Relaxed structures: Fm-3m BaTe(100) on I41/amd CaCrO4(101)

6 cells of BaTe(100) on 4 of CaCrO4(101), with [011] along [10-1]; the film is strained by −3.1% and −3.8% in the plane and +0.8% along its normal. The learned potential PET-MAD placed the film on the substrate, for up to three pairs of terminations. DFT then relaxed up to 6 Å on each side of the interface, with the rest of the substrate held and the rest of the film rigid, and the same atoms of each slab alone.

The interface (36 Ba, 32 Ca, 32 Cr, 128 O and 36 Te atoms), relaxed in r2SCAN+rVV10:
264
Lattice="7.6205 5.7582 0 -8.7021 11.5164 0 0 0 51.2" pbc="T T F"
Ca 0.833 0.633 6.826
O -0.845 2.215 6.801
O -2.469 4.336 6.796
O 3.517 4.336 6.796
Ca -3.518 6.391 6.826
Ca 2.468 6.391 6.826
O -5.196 7.973 6.801
O 0.79 7.973 6.801
O -6.819 10.094 6.796
O -0.834 10.094 6.796
Ca -1.883 12.15 6.826
O -3.561 13.732 6.801
O 0.614 5 7.318
O 6.6 5 7.318
O -3.737 10.758 7.318
O 2.249 10.758 7.318
Cr -2.119 2.924 7.533
Cr 3.867 2.924 7.533
O -1.802 7.673 7.465
O 4.184 7.673 7.465
Cr -6.47 8.682 7.533
Cr -0.484 8.682 7.533
O -6.153 13.431 7.465
O -0.167 13.431 7.465
Cr 0.825 5.148 8.912
Cr 6.811 5.148 8.912
Cr -3.526 10.907 8.912
Cr 2.46 10.907 8.912
O 0.512 0.386 9.047
O -3.839 6.144 9.047
O 2.146 6.144 9.047
O -2.205 11.903 9.047
O -1.86 3.127 9.145
O 4.126 3.127 9.145
O -6.211 8.885 9.145
O -0.225 8.885 9.145
O 1.078 3.697 9.63
O -0.495 5.791 9.639
O 5.49 5.791 9.639
O -3.273 9.456 9.63
O 2.713 9.456 9.63
O -4.846 11.549 9.639
O 1.139 11.549 9.639
O -1.638 15.214 9.63
Ca 2.226 1.683 10.02
Ca -2.125 7.441 10.02
Ca 3.861 7.441 10.02
Ca -0.49 13.2 10.02
Ca -0.825 3.901 11.196
Ca 5.16 3.901 11.196
Ca -5.176 9.659 11.196
Ca 0.809 9.659 11.196
O 0.291 1.861 11.627
O -2.481 5.53 11.627
O 3.505 5.53 11.627
O -4.06 7.619 11.627
O 1.926 7.619 11.627
O -6.832 11.288 11.627
O -0.846 11.288 11.627
O -2.425 13.378 11.627
O 3.284 2.481 11.951
O -1.067 8.24 11.951
O 4.919 8.24 11.951
O 0.568 13.998 11.951
O 0.871 5.181 12.295
O 6.856 5.181 12.295
O -3.48 10.939 12.295
O 2.505 10.939 12.295
Cr 0.553 0.418 12.389
Cr -3.798 6.176 12.389
Cr 2.188 6.176 12.389
Cr -2.163 11.934 12.389
Cr 3.546 2.679 13.571
Cr -0.805 8.438 13.571
Cr 5.181 8.438 13.571
Cr 0.829 14.196 13.571
O -1.123 3.675 13.666
O 4.863 3.675 13.666
O -5.474 9.433 13.666
O 0.512 9.433 13.666
O 0.815 0.616 14.01
O -3.536 6.374 14.01
O 2.45 6.374 14.01
O -1.901 12.132 14.01
O 2.229 3.325 14.334
O -0.543 6.994 14.334
O 5.442 6.994 14.334
O -2.122 9.084 14.334
O 3.864 9.084 14.334
O -4.894 12.752 14.334
O 1.091 12.752 14.334
O -0.487 14.842 14.334
Ca 0.553 4.941 14.753
Ca 6.539 4.941 14.753
Ca -3.798 10.699 14.753
Ca 2.188 10.699 14.753
Ca 1.911 1.444 15.935
Ca -2.44 7.202 15.935
Ca 3.546 7.202 15.935
Ca -0.805 12.961 15.935
O 0.235 3.06 16.354
O -1.344 5.149 16.354
O 4.642 5.149 16.354
O -4.116 8.818 16.354
O 1.87 8.818 16.354
O -5.695 10.907 16.354
O 0.291 10.907 16.354
O -2.481 14.576 16.354
O 0.015 0.011 16.678
O -4.336 5.769 16.678
O 1.649 5.769 16.678
O -2.702 11.527 16.678
O 3.587 2.71 17.022
O -0.764 8.469 17.022
O 5.222 8.469 17.022
O 0.871 14.227 17.022
Cr -1.082 3.706 17.117
Cr 4.904 3.706 17.117
Cr -5.433 9.464 17.117
Cr 0.553 9.464 17.117
Cr 0.277 0.209 18.299
Cr -4.074 5.967 18.299
Cr 1.911 5.967 18.299
Cr -2.44 11.725 18.299
O 1.594 1.204 18.394
O -2.758 6.962 18.394
O 3.228 6.962 18.394
O -1.123 12.72 18.394
O -0.82 3.904 18.737
O 5.166 3.903 18.737
O -5.171 9.662 18.737
O 0.815 9.662 18.737
O 2.173 4.524 19.061
O 0.594 6.613 19.061
O 6.58 6.613 19.061
O -2.178 10.282 19.061
O 3.808 10.282 19.061
O -3.757 12.371 19.061
O 2.229 12.371 19.061
O -0.543 16.04 19.061
Ca -1.047 8.23 19.527
Ca 4.927 8.253 19.464
Ca -5.403 14.002 19.463
Ca 0.563 14.022 19.529
Ca 0.304 4.655 20.606
Ca 6.196 4.781 20.605
Ca -4.072 10.432 20.628
Ca 1.859 10.509 20.618
O 1.456 2.648 21.104
O 4.58 6.436 21.098
O 3.092 8.569 21.129
O -5.601 12.15 21.128
O -1.329 6.308 21.155
O -2.921 8.388 21.192
O 0.211 12.18 21.193
O -1.361 14.276 21.157
O -1.351 3.027 21.356
O 4.178 3.631 21.354
O 0.19 8.978 21.502
O -6.008 9.25 21.513
O -3.965 5.91 21.642
O 1.904 6.16 21.551
O -8.241 11.664 21.55
O -2.456 11.845 21.645
Cr 3.256 7.083 21.796
Cr -6.984 12.713 21.797
Cr -2.677 6.91 21.873
Cr -1.145 12.815 21.875
Cr -1.319 3.218 22.99
Cr 4.375 3.606 22.987
Cr -5.746 9.073 23.136
Cr 0.087 9.258 23.129
O -0.03 4.246 23.311
O 5.719 4.564 23.305
O -2.701 3.901 23.434
O 3.374 7.156 23.432
O -5.384 7.543 23.444
O -1.285 10.022 23.444
O -6.879 12.799 23.434
O -4.05 13.605 23.426
O -2.504 6.965 23.505
O -1.044 12.966 23.508
O -4.495 10.078 23.572
O 1.398 10.181 23.579
O -1.081 1.791 23.818
O 3.07 4.222 23.82
Ca 1.357 5.97 23.757
Ca -0.939 16.928 23.753
Ca 3.311 11.289 23.944
O 0.135 7.871 24.041
Ca -2.914 11.621 23.95
O -7.054 9.49 24.072
Ba 1.043 2.853 25.657
Ba 4.673 5.979 25.652
Ba -1.771 6.974 26.28
Ba -0.829 13.653 26.275
Te -2.577 3.624 26.532
Te -4.275 13.79 26.523
Ba -5.121 10.486 26.645
Te -5.175 7.041 26.677
Ba 1.639 9.48 26.677
Te -1.699 10.36 26.677
Te 1.481 6.059 26.796
Te -8.451 11.275 26.794
Ba -2.385 3.441 29.998
Te -1.923 6.84 29.989
Te -1.003 13.545 29.987
Ba -4.399 14.027 29.991
Te 0.954 2.942 30.098
Te 4.733 5.86 30.099
Ba -5.284 7.239 30.137
Te 1.819 9.64 30.114
Ba -1.542 10.204 30.135
Te -4.912 10.623 30.101
Ba 1.411 6.255 30.19
Ba -8.275 11.153 30.189
Ba 0.942 2.964 33.633
Te -2.414 3.444 33.633
Ba 4.752 5.843 33.633
Te 1.397 6.323 33.633
Ba -1.959 6.803 33.633
Te -5.314 7.283 33.633
Ba 1.851 9.682 33.633
Te -1.504 10.162 33.633
Ba -4.86 10.642 33.633
Te -8.215 11.121 33.633
Ba -1.049 13.521 33.633
Te -4.405 14.001 33.633
Te 0.942 2.964 37.172
Ba -2.414 3.444 37.172
Te 4.752 5.843 37.172
Ba 1.397 6.323 37.172
Te -1.959 6.803 37.172
Ba -5.314 7.283 37.172
Te 1.851 9.682 37.172
Ba -1.504 10.162 37.172
Te -4.86 10.642 37.172
Ba -8.215 11.121 37.172
Te -1.049 13.521 37.172
Ba -4.405 14.001 37.172
Ba 0.945 2.967 40.717
Te -2.408 3.448 40.695
Ba 4.755 5.846 40.717
Te 1.403 6.327 40.695
Ba -1.955 6.806 40.717
Te -5.308 7.287 40.695
Ba 1.855 9.685 40.717
Te -1.498 10.166 40.695
Ba -4.856 10.644 40.717
Te -8.209 11.126 40.695
Ba -1.046 13.523 40.717
Te -4.399 14.005 40.695
Ba -2.408 3.447 44.144
Ba 1.402 6.326 44.144
Ba -5.309 7.286 44.144
Ba -1.498 10.165 44.144
Ba -8.209 11.125 44.144
Ba -4.399 14.004 44.144
Te 0.951 2.969 44.234
Te 4.761 5.848 44.234
Te -1.95 6.807 44.234
Te 1.86 9.686 44.234
Te -4.851 10.646 44.234
Te -1.041 13.525 44.234

The strained slab of Fm-3m BaTe(100) alone (36 Ba and 36 Te atoms), relaxed in r2SCAN+rVV10:
72
Lattice="7.6205 5.7582 0 -8.7021 11.5164 0 0 0 30.72" pbc="T T F"
Te -2.413 3.437 6.531
Te 1.398 6.316 6.529
Te -5.313 7.276 6.529
Te -1.502 10.154 6.528
Te -8.214 11.114 6.531
Te -4.404 13.993 6.528
Ba 0.94 2.955 6.619
Ba 4.751 5.835 6.619
Ba -1.961 6.794 6.616
Ba 1.85 9.674 6.62
Ba -4.861 10.634 6.62
Ba -1.052 13.512 6.618
Ba -2.419 3.434 10.046
Ba 1.39 6.313 10.043
Ba -5.321 7.274 10.043
Ba -1.509 10.152 10.043
Ba -8.22 11.111 10.045
Ba -4.411 13.991 10.044
Te 0.938 2.955 10.07
Te 4.748 5.835 10.071
Te -1.963 6.795 10.069
Te 1.848 9.672 10.07
Te -4.862 10.633 10.072
Te -1.053 13.511 10.07
Ba 0.934 2.953 13.592
Te -2.421 3.432 13.592
Ba 4.744 5.832 13.592
Te 1.389 6.311 13.592
Ba -1.966 6.791 13.592
Te -5.322 7.271 13.592
Ba 1.844 9.67 13.592
Te -1.512 10.15 13.592
Ba -4.867 10.63 13.592
Te -8.223 11.11 13.592
Ba -1.057 13.509 13.592
Te -4.412 13.989 13.592
Te 0.934 2.953 17.13
Ba -2.421 3.432 17.13
Te 4.744 5.832 17.13
Ba 1.389 6.311 17.13
Te -1.966 6.791 17.13
Ba -5.322 7.271 17.13
Te 1.844 9.67 17.13
Ba -1.512 10.15 17.13
Te -4.867 10.63 17.13
Ba -8.223 11.11 17.13
Te -1.057 13.509 17.13
Ba -4.412 13.989 17.13
Ba 0.938 2.955 20.676
Te -2.415 3.437 20.654
Ba 4.748 5.834 20.676
Te 1.395 6.316 20.654
Ba -1.963 6.794 20.676
Te -5.316 7.275 20.654
Ba 1.847 9.673 20.676
Te -1.506 10.155 20.654
Ba -4.864 10.633 20.676
Te -8.217 11.114 20.654
Ba -1.053 13.512 20.676
Te -4.406 13.993 20.654
Ba -2.415 3.436 24.103
Ba 1.395 6.315 24.103
Ba -5.316 7.274 24.103
Ba -1.506 10.153 24.103
Ba -8.217 11.113 24.103
Ba -4.407 13.992 24.103
Te 0.943 2.957 24.192
Te 4.753 5.836 24.192
Te -1.958 6.796 24.192
Te 1.853 9.675 24.192
Te -4.858 10.635 24.192
Te -1.048 13.514 24.192

The interface (36 Ba, 32 Ca, 32 Cr, 128 O and 36 Te atoms), relaxed in r2SCAN+rVV10:
264
Lattice="7.6205 5.7582 0 -8.7021 11.5164 0 0 0 56" pbc="T T F"
O 0.508 4.912 7.491
O 6.494 4.912 7.491
O -3.843 10.671 7.491
O 2.143 10.671 7.491
Cr 0.782 5.115 9.025
Cr 6.768 5.115 9.025
Cr -3.569 10.874 9.025
Cr 2.417 10.874 9.025
O 0.438 0.337 9.218
O -3.913 6.095 9.218
O 2.073 6.095 9.218
O -2.278 11.854 9.218
O 1.036 3.635 9.792
O -0.574 5.757 9.794
O 5.411 5.757 9.794
O -3.315 9.393 9.792
O 2.671 9.393 9.792
O -4.925 11.515 9.794
O 1.06 11.515 9.794
O -1.68 15.151 9.792
Ca 2.052 1.549 10.198
Ca -2.299 7.307 10.198
Ca 3.687 7.307 10.198
Ca -0.665 13.065 10.198
Ca -0.735 3.968 11.419
Ca 5.25 3.968 11.419
Ca -5.087 9.726 11.419
Ca 0.899 9.726 11.419
O 0.258 1.831 11.819
O -2.517 5.504 11.822
O 3.468 5.504 11.822
O -4.093 7.589 11.819
O 1.893 7.589 11.819
O -6.868 11.262 11.822
O -0.883 11.262 11.822
O -2.458 13.347 11.819
O 3.294 2.49 12.087
O -1.057 8.248 12.087
O 4.929 8.248 12.087
O 0.578 14.006 12.087
O 0.862 5.171 12.501
O -3.489 10.93 12.501
O 2.497 10.93 12.501
O -1.855 16.688 12.501
Cr 0.533 0.401 12.564
Cr -3.818 6.16 12.564
Cr 2.167 6.16 12.564
Cr -2.184 11.918 12.564
Cr 3.53 2.668 13.711
Cr -0.821 8.426 13.711
Cr 5.165 8.426 13.711
Cr 0.814 14.184 13.711
O -1.154 3.653 13.828
O 4.832 3.653 13.828
O -5.505 9.411 13.828
O 0.481 9.411 13.828
O 0.815 0.616 14.154
O -3.536 6.374 14.154
O 2.45 6.374 14.154
O -1.901 12.132 14.154
O 2.229 3.325 14.479
O -0.543 6.994 14.479
O 5.442 6.994 14.479
O -2.122 9.084 14.479
O 3.864 9.084 14.479
O -4.894 12.752 14.479
O 1.091 12.752 14.479
O -0.487 14.842 14.479
Ca 0.553 4.941 14.898
Ca 6.539 4.941 14.898
Ca -3.798 10.699 14.898
Ca 2.188 10.699 14.898
Ca 1.911 1.444 16.079
Ca -2.44 7.202 16.079
Ca 3.546 7.202 16.079
Ca -0.805 12.961 16.079
O 0.235 3.06 16.498
O -1.344 5.149 16.498
O 4.642 5.149 16.498
O -4.116 8.818 16.498
O 1.87 8.818 16.498
O -5.695 10.907 16.498
O 0.291 10.907 16.498
O -2.481 14.576 16.498
O 0.015 0.011 16.823
O -4.336 5.769 16.823
O 1.649 5.769 16.823
O -2.702 11.527 16.823
O 3.587 2.71 17.166
O -0.764 8.469 17.166
O 5.222 8.469 17.166
O 0.871 14.227 17.166
Cr -1.082 3.706 17.261
Cr 4.904 3.706 17.261
Cr -5.433 9.464 17.261
Cr 0.553 9.464 17.261
Cr 0.277 0.209 18.443
Cr -4.074 5.967 18.443
Cr 1.911 5.967 18.443
Cr -2.44 11.725 18.443
O 1.594 1.204 18.538
O -2.758 6.962 18.538
O 3.228 6.962 18.538
O -1.123 12.72 18.538
O -0.82 3.904 18.882
O 5.166 3.903 18.882
O -5.171 9.662 18.882
O 0.815 9.662 18.882
O 2.173 4.524 19.206
O 0.594 6.613 19.206
O 6.58 6.613 19.206
O -2.178 10.282 19.206
O 3.808 10.282 19.206
O -3.757 12.371 19.206
O 2.229 12.371 19.206
O -0.543 16.04 19.206
Ca 3.269 2.47 19.625
Ca -1.082 8.229 19.625
Ca 4.904 8.229 19.625
Ca 0.553 13.987 19.625
Ca 0.277 4.732 20.807
Ca 6.262 4.732 20.807
Ca -4.074 10.49 20.807
Ca 1.911 10.49 20.807
O 1.373 2.679 21.226
O -1.399 6.347 21.226
O 4.586 6.347 21.226
O -2.978 8.437 21.226
O 3.007 8.437 21.226
O -5.75 12.106 21.226
O 0.235 12.106 21.226
O -1.344 14.195 21.226
O -1.62 3.299 21.55
O 4.366 3.299 21.55
O -5.971 9.057 21.55
O 0.015 9.057 21.55
O 0.341 0.266 21.88
O -4.011 6.024 21.875
O 1.984 6.013 21.88
O -2.368 11.771 21.875
Cr 1.65 1.247 21.992
Cr -2.701 7.005 21.991
Cr 3.285 7.005 21.992
Cr -1.066 12.763 21.991
Cr -1.343 3.532 23.136
Cr -5.705 9.278 23.139
Cr 0.3 9.253 23.139
Cr -4.037 15.018 23.136
O -0.043 4.531 23.201
O 1.604 10.246 23.205
O -4.394 10.262 23.205
O -2.721 15.996 23.201
O -2.475 7.174 23.631
O 3.513 7.181 23.628
O -6.82 12.935 23.628
O -0.842 12.935 23.631
O -1.066 2.109 23.91
O -2.653 4.183 23.891
O 3.372 4.157 23.91
O -5.442 7.849 23.909
O 0.569 7.814 23.898
O -7.016 9.93 23.897
O -1.003 9.896 23.908
O -3.768 13.581 23.892
Ca -2.763 11.446 24.233
Ca 3.188 11.492 24.233
Ca 1.593 5.693 24.254
Ca 7.546 5.736 24.253
Ca 4.745 8.164 25.448
Ca -5.539 13.853 25.448
Ca -1.199 8.082 25.455
Ca 0.379 13.915 25.455
O 1.375 3.818 25.848
O 5.68 6.038 25.846
O -2.969 9.615 25.92
O 2.995 9.694 25.886
O -4.546 11.75 25.885
O 1.369 11.793 25.92
O -0.125 6.006 26.049
O -1.323 15.516 26.048
O -1.236 3.568 26.575
O 4.73 3.593 26.575
O -5.608 9.331 26.556
O 0.378 9.332 26.556
Cr 0.108 4.482 26.717
Cr 5.975 4.64 26.716
Cr -4.298 10.294 26.674
Cr 1.661 10.329 26.674
O -3.972 10.573 28.217
O 2.018 10.568 28.218
O 0.53 4.57 28.265
O 6.174 5.024 28.263
Ba 1.499 3.493 30.594
Ba 5.407 6.242 30.596
Te -1.853 3.88 30.824
Te 2.047 6.819 30.796
Ba -1.328 7.248 30.809
Te -4.702 7.743 30.83
Ba 2.445 10.163 30.775
Te -0.9 10.632 30.829
Ba -4.24 11.088 30.776
Te -7.566 11.619 30.796
Ba -0.453 14.013 30.811
Te -3.838 14.428 30.823
Te 1.536 3.442 34.281
Ba -1.811 3.888 34.296
Te 5.369 6.292 34.282
Ba 2.024 6.784 34.284
Te -1.344 7.258 34.308
Ba -4.707 7.745 34.313
Ba -0.899 10.627 34.313
Ba -7.606 11.607 34.284
Te -0.449 13.995 34.309
Ba -3.819 14.466 34.295
Te 2.452 10.148 34.359
Te -4.252 11.1 34.359
Ba 1.547 3.427 37.848
Te -1.809 3.907 37.848
Ba 5.357 6.306 37.848
Te 2.002 6.786 37.848
Ba -1.354 7.266 37.848
Te -4.709 7.746 37.848
Ba 2.456 10.145 37.848
Te -0.899 10.625 37.848
Ba -4.255 11.105 37.848
Te -7.61 11.585 37.848
Ba -0.444 13.984 37.848
Te -3.8 14.464 37.848
Te 1.547 3.427 41.387
Ba -1.809 3.907 41.387
Te 5.357 6.306 41.387
Ba 2.002 6.786 41.387
Te -1.354 7.266 41.387
Ba -4.709 7.746 41.387
Te 2.456 10.145 41.387
Ba -0.899 10.625 41.387
Te -4.255 11.105 41.387
Ba -7.61 11.585 41.387
Te -0.444 13.984 41.387
Ba -3.8 14.464 41.387
Ba 1.55 3.43 44.932
Te -1.802 3.911 44.91
Ba 5.361 6.309 44.932
Te 2.008 6.79 44.91
Ba -1.35 7.269 44.932
Te -4.703 7.75 44.91
Ba 2.46 10.148 44.932
Te -0.893 10.629 44.91
Ba -4.251 11.107 44.932
Te -7.604 11.589 44.91
Ba -0.441 13.987 44.932
Te -3.794 14.468 44.91
Te 1.556 3.432 48.449
Ba -1.803 3.91 48.359
Te 5.366 6.311 48.449
Ba 2.007 6.789 48.359
Te -1.345 7.27 48.449
Ba -4.703 7.749 48.359
Te 2.465 10.15 48.449
Ba -0.893 10.628 48.359
Te -4.246 11.109 48.449
Ba -7.604 11.588 48.359
Te -0.436 13.988 48.449
Ba -3.794 14.467 48.359
